Relaxed crystal structures

AgZn2AlS4 (I-4), relaxed in r2SCAN:
{"group": "I-4", "cell": {"a": 5.45, "c": 10.967}, "sites": [["Ag", "2a", 0, 0, 0], ["Zn", "2b", 0, 0, 0.5], ["Zn", "2c", 0, 0.5, 0.25], ["Al", "2d", 0, 0.5, 0.75], ["S", "8g", 0.2716, 0.258, 0.1335]]}
